Relaxed crystal structures

WRu3 (P-6m2), relaxed in r2SCAN+rVV10:
{"group": "P-6m2", "cell": {"a": 2.73, "c": 8.687}, "sites": [["W", "1a", 0, 0, 0], ["Ru", "1b", 0, 0, 0.5], ["Ru", "2h", "1/3", "2/3", 0.2563]]}

WIr3 (P63/mmc), relaxed in r2SCAN+rVV10:
{"group": "P6_3/mmc", "cell": {"a": 5.492, "c": 4.387}, "sites": [["W", "2c", "1/3", "2/3", 0.25], ["Ir", "6h", 0.8337, 0.6674, 0.25]]}

Ir (Fm-3m), relaxed in r2SCAN+rVV10:
{"group": "Fm-3m", "cell": {"a": 3.833}, "sites": [["Ir", "4a", 0, 0, 0]]}

WB3 (R-3m), relaxed in r2SCAN+rVV10:
{"group": "R-3m", "cell": {"a": 5.193, "c": 9.357}, "sites": [["W", "6c", 0, 0, 0.166], ["B", "18f", 0.3352, 0, 0]]}

Nb3W (Fm-3m), relaxed in r2SCAN+rVV10:
{"group": "Fm-3m", "cell": {"a": 6.506}, "sites": [["Nb", "4a", 0, 0, 0], ["Nb", "8c", 0.25, 0.25, 0.25], ["W", "4b", 0.5, 0.5, 0.5]]}

WNi3 (Pmmn), relaxed in r2SCAN+rVV10:
{"group": "Pmmn", "origin": 2, "cell": {"a": 4.19, "b": 4.971, "c": 4.403}, "sites": [["W", "2a", 0.25, 0.25, 0.1542], ["Ni", "2b", 0.25, 0.75, 0.1649], ["Ni", "4e", 0.25, 0.502, 0.6587]]}

WOs3 (P63/mmc), relaxed in r2SCAN+rVV10:
{"group": "P6_3/mmc", "cell": {"a": 5.504, "c": 4.374}, "sites": [["W", "2c", "1/3", "2/3", 0.25], ["Os", "6h", 0.8337, 0.6674, 0.25]]}

Os (P63/mmc), relaxed in r2SCAN+rVV10:
{"group": "P6_3/mmc", "cell": {"a": 2.731, "c": 4.308}, "sites": [["Os", "2c", "1/3", "2/3", 0.25]]}
